Relaxed surfaces of SrRu3O9 (P21/m)

Miller indices refer to the conventional cell with roughly a = 5.5 Å, b = 7.5 Å, c = 8.0 Å, beta = 93.9°. A slab's termination, or an adsorbate's site, needn't be the most stable one. Unless it was free, the lattice is the bulk crystal's, which may come from another functional.

A (021) slab (72 O, 24 Ru and 8 Sr atoms), relaxed in RPBE:
104
Lattice="5.54 0 0 1.0773 17.7992 0 0 0 28.9734" pbc="T T F"
O 2.36 5.177 7.074
O 3.376 15.066 7.143
O 5.614 3.434 7.839
O 4.715 6.382 8.099
Ru 3.275 5.463 8.487
O 4.543 12.723 8.495
Ru 3.278 14.052 8.508
O 2.861 9.215 8.676
O 4.336 17.741 8.843
O 1.491 13.656 8.889
Sr 0.561 8.203 9.037
O 3.614 3.959 9.365
O 1.524 1.944 9.481
Ru 5.547 2.977 9.489
Sr 6.068 16.069 9.574
O 2.342 6.421 9.708
O 5.107 10.438 9.697
Ru 6.034 12.118 9.688
O 3.86 14.916 10.045
O 2.123 11.341 10.107
Ru 3.3 9.841 10.32
Ru 2.726 0.721 10.365
O 4.486 1.746 10.357
O 0.499 4.177 10.722
O 4.24 8.171 10.84
O 2.347 17.265 10.765
O 1.846 8.714 11.14
O 5.445 12.805 11.245
O 4.75 17.122 11.417
Ru 2.806 7.04 11.743
O 1.582 14.95 11.73
Ru 3.262 15.832 11.903
O 3.996 5.615 11.978
O 2.369 1.674 12.074
O 3.724 10.596 12.155
O 1.118 6.385 12.286
Sr 5.477 0.712 12.612
O 4.468 14.714 12.72
Ru 5.525 4.793 12.77
Sr 5.596 8.804 12.933
Ru 6.065 13.693 12.928
O 4.492 3.121 13.017
O 2.078 12.634 13.029
O 1.554 3.915 13.325
O 3.278 7.816 13.392
O 2.767 16.766 13.478
Ru 2.75 2.535 13.729
Ru 3.312 11.423 13.772
O 4.975 12.364 13.924
O 1.838 10.104 14.18
O 3.678 0.849 14.344
O 5.024 5.459 14.446
O 1.038 14.615 14.52
O 1.306 1.426 14.623
O 4.223 9.97 14.785
O 1.086 7.71 15.042
Ru 2.749 8.651 15.193
Ru 3.311 17.539 15.238
O 3.294 3.307 15.488
O 2.784 12.258 15.574
O 4.507 16.159 15.642
O 3.983 7.439 15.937
Ru 5.537 6.381 16.037
Sr 6.006 11.27 16.032
O 1.57 16.952 15.95
O 1.593 5.36 16.246
Ru 6.076 15.28 16.196
Sr 5.047 1.562 16.354
O 4.944 13.689 16.68
O 2.337 9.477 16.811
O 2.614 0.601 16.893
O 2.066 14.458 16.988
Ru 2.799 4.242 17.063
O 4.479 5.124 17.236
Ru 3.256 13.033 17.222
O 1.31 2.952 17.549
O 0.616 7.269 17.721
O 4.216 11.359 17.825
O 1.821 11.903 18.125
O 3.713 2.809 18.202
O 5.567 15.896 18.248
O 0.498 0.528 18.609
Ru 2.257 1.555 18.601
Ru 2.762 10.233 18.646
O 2.201 5.158 18.921
O 3.939 8.733 18.859
Ru 5.568 7.956 19.278
O 0.955 9.636 19.268
O 3.72 13.652 19.256
Sr 5.533 4.006 19.393
O 3.459 0.331 19.485
Ru 6.053 17.098 19.48
O 2.45 16.117 19.609
Sr 5.502 11.871 19.929
O 1.723 2.333 20.124
O 4.57 6.418 20.078
O 3.201 10.86 20.29
Ru 2.783 6.022 20.458
O 1.519 7.351 20.471
Ru 2.789 14.609 20.479
O 1.346 13.694 20.864
O 5.988 16.645 21.131
O 2.685 5.007 21.823
O 3.704 14.886 21.894

A (021) slab with C added as an adsorbate (1 C, 72 O, 24 Ru and 8 Sr atoms, net moment 1.6 μB), relaxed in RPBE with the first 78 atoms held:
105
Lattice="5.54 0 0 1.0773 17.7992 0 0 0 28.9734" pbc="T T F"
O 2.36 5.177 5.824
O 3.376 15.066 5.893
O 5.614 3.434 6.589
O 4.715 6.382 6.849
Ru 3.275 5.463 7.237
O 4.543 12.723 7.245
Ru 3.278 14.052 7.258
O 2.861 9.215 7.426
O 1.491 13.656 7.639
O 4.336 17.741 7.593
Sr 0.561 8.203 7.787
O 3.614 3.959 8.115
O 1.524 1.944 8.231
Ru 5.547 2.977 8.239
Sr 6.068 16.069 8.324
O 5.107 10.438 8.447
Ru 6.034 12.118 8.438
O 2.342 6.421 8.458
O 3.86 14.916 8.795
O 2.123 11.341 8.857
Ru 2.726 0.721 9.115
O 4.486 1.746 9.107
Ru 3.3 9.841 9.07
O 0.499 4.177 9.472
O 2.347 17.265 9.515
O 4.24 8.171 9.59
O 1.846 8.714 9.89
O 5.445 12.805 9.995
O 4.75 17.122 10.167
Ru 2.806 7.04 10.493
O 1.582 14.95 10.48
O 3.996 5.615 10.728
Ru 3.262 15.832 10.653
O 2.369 1.674 10.824
O 3.724 10.596 10.905
O 1.118 6.385 11.036
Sr 5.477 0.712 11.362
Ru 5.525 4.793 11.52
O 4.468 14.714 11.47
Sr 5.596 8.804 11.683
Ru 6.065 13.693 11.678
O 4.492 3.121 11.767
O 2.078 12.634 11.779
O 1.554 3.915 12.075
O 3.278 7.816 12.142
O 2.767 16.766 12.228
Ru 2.75 2.535 12.479
Ru 3.312 11.423 12.522
O 4.975 12.364 12.674
O 1.838 10.104 12.93
O 3.678 0.849 13.094
O 5.024 5.459 13.196
O 1.038 14.615 13.27
O 1.306 1.426 13.373
O 4.223 9.97 13.535
O 1.086 7.71 13.792
Ru 2.749 8.651 13.943
Ru 3.311 17.539 13.988
O 3.294 3.307 14.238
O 2.784 12.258 14.324
O 4.507 16.159 14.392
O 3.983 7.439 14.687
O 1.57 16.952 14.7
Ru 5.537 6.381 14.787
Sr 6.006 11.27 14.782
Ru 6.076 15.28 14.946
O 1.593 5.36 14.996
Sr 5.047 1.562 15.104
O 4.944 13.689 15.43
O 2.614 0.601 15.643
O 2.337 9.477 15.561
O 2.066 14.458 15.738
Ru 2.799 4.242 15.813
O 4.479 5.124 15.986
Ru 3.256 13.033 15.972
O 1.31 2.952 16.299
O 0.616 7.269 16.471
O 4.216 11.359 16.575
O 3.709 2.799 16.95
O 1.827 11.937 16.863
O 5.569 15.891 17.004
Ru 2.252 1.556 17.348
O 0.492 0.52 17.353
Ru 2.735 10.211 17.375
O 3.907 8.729 17.539
O 2.24 5.129 17.724
O 1.016 9.694 17.955
O 3.735 13.642 18.023
Sr 5.521 4.049 18.122
O 3.449 0.322 18.24
Ru 6.047 17.101 18.229
O 2.457 16.095 18.334
Ru 5.4 8.196 18.596
Sr 5.516 11.836 18.713
O 1.712 2.33 18.863
O 4.533 6.32 18.934
O 3.23 10.818 19.002
Ru 2.797 14.607 19.228
Ru 2.734 6.007 19.253
O 1.64 7.41 19.384
O 1.365 13.681 19.621
O 6.022 16.66 19.883
C 4.981 8.921 20.053
O 2.528 4.929 20.569
O 3.704 14.925 20.639

A (021) slab with C added as an adsorbate (1 C, 72 O, 24 Ru and 8 Sr atoms, net moment 0.1 μB), relaxed in RPBE with the first 78 atoms held:
105
Lattice="5.54 0 0 1.0773 17.7992 0 0 0 28.9734" pbc="T T F"
O 2.36 5.177 5.824
O 3.376 15.066 5.893
O 5.614 3.434 6.589
O 4.715 6.382 6.849
Ru 3.275 5.463 7.237
O 4.543 12.723 7.245
Ru 3.278 14.052 7.258
O 2.861 9.215 7.426
O 1.491 13.656 7.639
O 4.336 17.741 7.593
Sr 0.561 8.203 7.787
O 3.614 3.959 8.115
O 1.524 1.944 8.231
Ru 5.547 2.977 8.239
Sr 6.068 16.069 8.324
O 5.107 10.438 8.447
Ru 6.034 12.118 8.438
O 2.342 6.421 8.458
O 3.86 14.916 8.795
O 2.123 11.341 8.857
Ru 2.726 0.721 9.115
O 4.486 1.746 9.107
Ru 3.3 9.841 9.07
O 0.499 4.177 9.472
O 2.347 17.265 9.515
O 4.24 8.171 9.59
O 1.846 8.714 9.89
O 5.445 12.805 9.995
O 4.75 17.122 10.167
Ru 2.806 7.04 10.493
O 1.582 14.95 10.48
O 3.996 5.615 10.728
Ru 3.262 15.832 10.653
O 2.369 1.674 10.824
O 3.724 10.596 10.905
O 1.118 6.385 11.036
Sr 5.477 0.712 11.362
Ru 5.525 4.793 11.52
O 4.468 14.714 11.47
Sr 5.596 8.804 11.683
Ru 6.065 13.693 11.678
O 4.492 3.121 11.767
O 2.078 12.634 11.779
O 1.554 3.915 12.075
O 3.278 7.816 12.142
O 2.767 16.766 12.228
Ru 2.75 2.535 12.479
Ru 3.312 11.423 12.522
O 4.975 12.364 12.674
O 1.838 10.104 12.93
O 3.678 0.849 13.094
O 5.024 5.459 13.196
O 1.038 14.615 13.27
O 1.306 1.426 13.373
O 4.223 9.97 13.535
O 1.086 7.71 13.792
Ru 2.749 8.651 13.943
Ru 3.311 17.539 13.988
O 3.294 3.307 14.238
O 2.784 12.258 14.324
O 4.507 16.159 14.392
O 3.983 7.439 14.687
O 1.57 16.952 14.7
Ru 5.537 6.381 14.787
Sr 6.006 11.27 14.782
Ru 6.076 15.28 14.946
O 1.593 5.36 14.996
Sr 5.047 1.562 15.104
O 4.944 13.689 15.43
O 2.614 0.601 15.643
O 2.337 9.477 15.561
O 2.066 14.458 15.738
Ru 2.799 4.242 15.813
O 4.479 5.124 15.986
Ru 3.256 13.033 15.972
O 1.31 2.952 16.299
O 0.616 7.269 16.471
O 4.216 11.359 16.575
O 1.817 11.91 16.882
O 5.512 15.838 16.85
O 3.72 2.779 16.96
O 0.491 0.459 17.256
Ru 2.251 1.538 17.329
Ru 2.746 10.234 17.393
O 3.915 8.717 17.579
O 2.211 5.141 17.707
Ru 5.552 7.98 18.014
O 0.926 9.671 18.003
O 3.541 13.8 18.038
Ru 5.965 17.082 18.055
Sr 5.53 3.987 18.172
O 3.393 0.125 18.522
Sr 5.459 11.969 18.669
O 4.56 6.43 18.838
O 1.73 2.25 18.869
O 3.241 10.827 19.027
Ru 2.765 6.067 19.215
O 1.528 7.415 19.197
Ru 2.358 14.447 19.239
O 1.473 16.075 19.225
O 1.525 13.286 20.236
O 2.605 5.13 20.633
O 4.687 2.808 20.723
C 3.888 2.412 21.493
O 3.116 2.01 22.274

A (021) slab (72 O, 24 Ru and 8 Sr atoms, net moment 1.4 μB), relaxed in RPBE with the first 78 atoms held:
104
Lattice="5.54 0 0 1.0773 17.7992 0 0 0 28.9734" pbc="T T F"
O 2.36 5.177 5.824
O 3.376 15.066 5.893
O 5.614 3.434 6.589
O 4.715 6.382 6.849
Ru 3.275 5.463 7.237
O 4.543 12.723 7.245
Ru 3.278 14.052 7.258
O 2.861 9.215 7.426
O 1.491 13.656 7.639
O 4.336 17.741 7.593
Sr 0.561 8.203 7.787
O 3.614 3.959 8.115
O 1.524 1.944 8.231
Ru 5.547 2.977 8.239
Sr 6.068 16.069 8.324
O 5.107 10.438 8.447
Ru 6.034 12.118 8.438
O 2.342 6.421 8.458
O 3.86 14.916 8.795
O 2.123 11.341 8.857
Ru 2.726 0.721 9.115
O 4.486 1.746 9.107
Ru 3.3 9.841 9.07
O 0.499 4.177 9.472
O 2.347 17.265 9.515
O 4.24 8.171 9.59
O 1.846 8.714 9.89
O 5.445 12.805 9.995
O 4.75 17.122 10.167
Ru 2.806 7.04 10.493
O 1.582 14.95 10.48
O 3.996 5.615 10.728
Ru 3.262 15.832 10.653
O 2.369 1.674 10.824
O 3.724 10.596 10.905
O 1.118 6.385 11.036
Sr 5.477 0.712 11.362
Ru 5.525 4.793 11.52
O 4.468 14.714 11.47
Sr 5.596 8.804 11.683
Ru 6.065 13.693 11.678
O 4.492 3.121 11.767
O 2.078 12.634 11.779
O 1.554 3.915 12.075
O 3.278 7.816 12.142
O 2.767 16.766 12.228
Ru 2.75 2.535 12.479
Ru 3.312 11.423 12.522
O 4.975 12.364 12.674
O 1.838 10.104 12.93
O 3.678 0.849 13.094
O 5.024 5.459 13.196
O 1.038 14.615 13.27
O 1.306 1.426 13.373
O 4.223 9.97 13.535
O 1.086 7.71 13.792
Ru 2.749 8.651 13.943
Ru 3.311 17.539 13.988
O 3.294 3.307 14.238
O 2.784 12.258 14.324
O 4.507 16.159 14.392
O 3.983 7.439 14.687
O 1.57 16.952 14.7
Ru 5.537 6.381 14.787
Sr 6.006 11.27 14.782
Ru 6.076 15.28 14.946
O 1.593 5.36 14.996
Sr 5.047 1.562 15.104
O 4.944 13.689 15.43
O 2.614 0.601 15.643
O 2.337 9.477 15.561
O 2.066 14.458 15.738
Ru 2.799 4.242 15.813
O 4.479 5.124 15.986
Ru 3.256 13.033 15.972
O 1.31 2.952 16.299
O 0.616 7.269 16.471
O 4.216 11.359 16.575
O 3.714 2.81 16.949
O 1.82 11.903 16.874
O 5.598 15.893 17.017
O 0.458 0.574 17.365
Ru 2.259 1.554 17.351
Ru 2.762 10.234 17.396
O 3.938 8.733 17.61
O 2.204 5.149 17.679
Ru 5.567 7.958 18.027
O 0.954 9.637 18.019
O 3.722 13.657 17.992
Sr 5.532 4 18.138
O 3.433 0.296 18.202
Ru 6.061 17.104 18.244
O 2.438 16.122 18.365
Sr 5.505 11.879 18.678
O 4.572 6.415 18.819
O 1.734 2.329 18.872
O 3.201 10.864 19.039
Ru 2.785 6.026 19.21
O 1.518 7.351 19.222
Ru 2.797 14.609 19.224
O 1.342 13.712 19.621
O 6.04 16.809 19.929
O 2.699 5.02 20.583
O 3.734 14.874 20.627

A (021) slab with H added as an adsorbate (1 H, 72 O, 24 Ru and 8 Sr atoms, net moment 0.1 μB), relaxed in RPBE with the first 78 atoms held:
105
Lattice="5.54 0 0 1.0773 17.7992 0 0 0 28.9734" pbc="T T F"
O 2.36 5.177 5.824
O 3.376 15.066 5.893
O 5.614 3.434 6.589
O 4.715 6.382 6.849
Ru 3.275 5.463 7.237
O 4.543 12.723 7.245
Ru 3.278 14.052 7.258
O 2.861 9.215 7.426
O 1.491 13.656 7.639
O 4.336 17.741 7.593
Sr 0.561 8.203 7.787
O 3.614 3.959 8.115
O 1.524 1.944 8.231
Ru 5.547 2.977 8.239
Sr 6.068 16.069 8.324
O 5.107 10.438 8.447
Ru 6.034 12.118 8.438
O 2.342 6.421 8.458
O 3.86 14.916 8.795
O 2.123 11.341 8.857
Ru 2.726 0.721 9.115
O 4.486 1.746 9.107
Ru 3.3 9.841 9.07
O 0.499 4.177 9.472
O 2.347 17.265 9.515
O 4.24 8.171 9.59
O 1.846 8.714 9.89
O 5.445 12.805 9.995
O 4.75 17.122 10.167
Ru 2.806 7.04 10.493
O 1.582 14.95 10.48
O 3.996 5.615 10.728
Ru 3.262 15.832 10.653
O 2.369 1.674 10.824
O 3.724 10.596 10.905
O 1.118 6.385 11.036
Sr 5.477 0.712 11.362
Ru 5.525 4.793 11.52
O 4.468 14.714 11.47
Sr 5.596 8.804 11.683
Ru 6.065 13.693 11.678
O 4.492 3.121 11.767
O 2.078 12.634 11.779
O 1.554 3.915 12.075
O 3.278 7.816 12.142
O 2.767 16.766 12.228
Ru 2.75 2.535 12.479
Ru 3.312 11.423 12.522
O 4.975 12.364 12.674
O 1.838 10.104 12.93
O 3.678 0.849 13.094
O 5.024 5.459 13.196
O 1.038 14.615 13.27
O 1.306 1.426 13.373
O 4.223 9.97 13.535
O 1.086 7.71 13.792
Ru 2.749 8.651 13.943
Ru 3.311 17.539 13.988
O 3.294 3.307 14.238
O 2.784 12.258 14.324
O 4.507 16.159 14.392
O 3.983 7.439 14.687
O 1.57 16.952 14.7
Ru 5.537 6.381 14.787
Sr 6.006 11.27 14.782
Ru 6.076 15.28 14.946
O 1.593 5.36 14.996
Sr 5.047 1.562 15.104
O 4.944 13.689 15.43
O 2.614 0.601 15.643
O 2.337 9.477 15.561
O 2.066 14.458 15.738
Ru 2.799 4.242 15.813
O 4.479 5.124 15.986
Ru 3.256 13.033 15.972
O 1.31 2.952 16.299
O 0.616 7.269 16.471
O 4.216 11.359 16.575
O 1.835 11.88 16.877
O 3.713 2.814 16.953
O 5.58 15.891 17.009
Ru 2.258 1.555 17.349
Ru 2.78 10.18 17.299
O 0.5 0.528 17.357
O 2.188 5.176 17.646
O 4 8.784 17.641
O 3.724 13.661 17.985
Sr 5.543 4.011 18.136
Ru 5.618 7.952 18.056
O 1.047 9.636 18.091
O 3.463 0.331 18.23
Ru 6.059 17.102 18.236
O 2.464 16.13 18.381
Sr 5.554 11.913 18.645
O 1.722 2.329 18.873
O 4.586 6.443 18.875
Ru 2.816 5.968 19.212
O 1.571 7.333 19.218
O 3.241 10.93 19.188
Ru 2.809 14.611 19.229
O 1.34 13.734 19.626
H 3.05 10.199 19.8
O 5.993 16.67 19.891
O 2.676 4.905 20.535
O 3.735 14.853 20.644

A (021) slab with H added as an adsorbate (1 H, 72 O, 24 Ru and 8 Sr atoms, net moment 0.5 μB), relaxed in r2SCAN with the first 77 atoms held:
105
Lattice="5.4444 0 0 1.0984 17.3823 0 0 0 28.733" pbc="T T F"
O 2.863 7.608 5.892
O 2.817 14.952 6.238
O 5.596 14.055 6.869
O 5.039 16.605 6.906
O 3.864 5.274 7.204
Ru 2.682 6.623 7.252
O 2.305 1.907 7.397
Ru 3.912 15.415 7.446
O 3.562 10.215 7.484
O 0.903 6.329 7.582
Sr 0.089 0.818 7.755
O 2.01 12.326 8.119
Sr 5.405 8.749 8.197
O 4.55 3.063 8.379
Ru 5.419 4.711 8.376
Ru 5.886 13.304 8.432
O 2.835 16.469 8.529
O 3.239 7.512 8.723
O 4.105 14.147 8.715
O 1.604 4.048 8.814
O 5.049 11.778 8.94
Ru 2.751 2.496 9.031
Ru 3.13 11.073 8.979
O 1.715 9.832 9.44
O 3.643 0.85 9.53
O 1.178 14.34 9.664
O 1.283 1.461 9.831
O 4.765 5.469 9.848
O 4.083 9.685 10.058
O 0.951 7.565 10.335
Ru 3.283 17.162 10.421
Ru 2.645 8.435 10.555
O 2.816 12.032 10.734
O 4.448 15.768 10.72
O 3.206 3.253 10.821
O 1.587 16.598 11.005
Sr 5.889 10.992 11.273
O 3.827 7.318 11.374
Ru 5.442 6.321 11.526
Ru 5.982 15.009 11.502
Sr 4.948 1.529 11.61
O 1.541 5.278 11.567
O 5.008 13.349 11.717
O 2.654 0.555 12.072
O 2.129 9.332 12.086
O 2.116 14.24 12.127
Ru 2.734 4.104 12.41
Ru 3.253 12.802 12.375
O 4.4 5.012 12.508
O 1.263 2.829 12.784
O 4.15 11.122 12.966
O 0.542 7.184 13.085
O 5.435 15.699 13.141
O 1.827 11.762 13.26
O 3.616 2.673 13.442
O 0.479 0.49 13.719
Ru 2.145 1.398 13.816
Ru 2.724 10.082 13.85
O 3.861 8.644 14.098
O 3.848 13.552 14.139
O 2.225 4.947 14.154
O 0.969 9.535 14.508
Sr 5.375 3.973 14.617
O 3.338 0.223 14.659
Ru 5.44 7.875 14.723
Ru 5.979 16.563 14.7
O 2.15 15.565 14.851
Sr 5.532 11.892 14.952
O 4.39 6.286 15.221
O 1.673 2.248 15.405
O 1.529 7.116 15.506
O 3.161 10.852 15.491
Ru 3.332 14.448 15.671
Ru 2.694 5.722 15.805
O 5.026 15.318 15.891
O 1.894 13.198 16.167
O 3.595 4.041 16.395
O 0.077 0.081 16.375
O 4.781 8.571 16.537
O 1.229 4.633 16.689
O 4.267 13.053 16.782
Ru 2.117 2.981 17.115
O 0.937 11.099 17.317
Ru 2.86 11.798 17.252
O 3.29 1.539 17.524
O 1.87 8.726 17.505
O 2.731 15.387 17.496
O 3.15 6.429 17.647
Ru 5.553 9.55 17.786
Ru 4.925 0.81 17.883
O 0.362 2.467 17.861
Sr 6.023 14.117 18.028
O 3.971 10.545 18.109
Sr 4.784 4.76 18.431
O 5.082 16.572 18.637
O 2.435 12.674 18.74
Ru 2.072 7.47 18.81
O 2.572 3.709 18.924
O 1.021 0.222 19.018
Ru 3.308 16.255 18.97
H 2.072 4.534 19.094
O 5.834 8.687 19.318
O 1.074 6.116 19.354
O 3.218 7.852 19.995
O 3.143 15.266 20.328

A (021) slab with O2H added as an adsorbate (1 H, 74 O, 24 Ru and 8 Sr atoms, net moment 1.2 μB), relaxed in r2SCAN with the first 77 atoms held:
107
Lattice="5.4444 0 0 1.0984 17.3823 0 0 0 28.733" pbc="T T F"
O 2.863 7.608 5.892
O 2.817 14.952 6.238
O 5.596 14.055 6.869
O 5.039 16.605 6.906
O 3.864 5.274 7.204
Ru 2.682 6.623 7.252
O 2.305 1.907 7.397
Ru 3.912 15.415 7.446
O 3.562 10.215 7.484
O 0.903 6.329 7.582
Sr 0.089 0.818 7.755
O 2.01 12.326 8.119
Sr 5.405 8.749 8.197
O 4.55 3.063 8.379
Ru 5.419 4.711 8.376
Ru 5.886 13.304 8.432
O 2.835 16.469 8.529
O 3.239 7.512 8.723
O 4.105 14.147 8.715
O 1.604 4.048 8.814
O 5.049 11.778 8.94
Ru 2.751 2.496 9.031
Ru 3.13 11.073 8.979
O 1.715 9.832 9.44
O 3.643 0.85 9.53
O 1.178 14.34 9.664
O 1.283 1.461 9.831
O 4.765 5.469 9.848
O 4.083 9.685 10.058
O 0.951 7.565 10.335
Ru 3.283 17.162 10.421
Ru 2.645 8.435 10.555
O 2.816 12.032 10.734
O 4.448 15.768 10.72
O 3.206 3.253 10.821
O 1.587 16.598 11.005
Sr 5.889 10.992 11.273
O 3.827 7.318 11.374
Ru 5.442 6.321 11.526
Ru 5.982 15.009 11.502
Sr 4.948 1.529 11.61
O 1.541 5.278 11.567
O 5.008 13.349 11.717
O 2.654 0.555 12.072
O 2.129 9.332 12.086
O 2.116 14.24 12.127
Ru 2.734 4.104 12.41
Ru 3.253 12.802 12.375
O 4.4 5.012 12.508
O 1.263 2.829 12.784
O 4.15 11.122 12.966
O 0.542 7.184 13.085
O 5.435 15.699 13.141
O 1.827 11.762 13.26
O 3.616 2.673 13.442
O 0.479 0.49 13.719
Ru 2.145 1.398 13.816
Ru 2.724 10.082 13.85
O 3.861 8.644 14.098
O 3.848 13.552 14.139
O 2.225 4.947 14.154
O 0.969 9.535 14.508
Sr 5.375 3.973 14.617
O 3.338 0.223 14.659
Ru 5.44 7.875 14.723
Ru 5.979 16.563 14.7
O 2.15 15.565 14.851
Sr 5.532 11.892 14.952
O 4.39 6.286 15.221
O 1.673 2.248 15.405
O 1.529 7.116 15.506
O 3.161 10.852 15.491
Ru 3.332 14.448 15.671
Ru 2.694 5.722 15.805
O 5.026 15.318 15.891
O 1.894 13.198 16.167
O 3.595 4.041 16.395
O 0.145 0.098 16.325
O 4.806 8.537 16.562
O 1.244 4.632 16.717
O 4.262 13.053 16.785
Ru 2.135 2.961 17.164
Ru 2.855 11.813 17.243
O 3.286 1.437 17.259
O 0.939 11.092 17.28
O 1.881 8.72 17.524
O 2.737 15.404 17.534
O 3.148 6.395 17.711
Ru 4.876 0.725 17.829
Ru 5.538 9.575 17.796
O 0.356 2.365 17.884
Sr 6.048 14.142 18.047
O 3.977 10.555 18.102
O 5.072 16.407 18.265
Sr 4.806 4.614 18.482
O 2.432 12.647 18.748
Ru 2.069 7.447 18.783
O 2.625 3.486 18.853
O 0.787 0.003 19.042
Ru 3.388 16.357 19.003
O 0.921 6.271 19.303
O 5.813 8.824 19.358
O 3.144 0.556 19.846
H 2.464 2.315 19.866
O 3.144 7.926 20
O 3.363 15.207 20.22
O 2.36 1.501 20.473
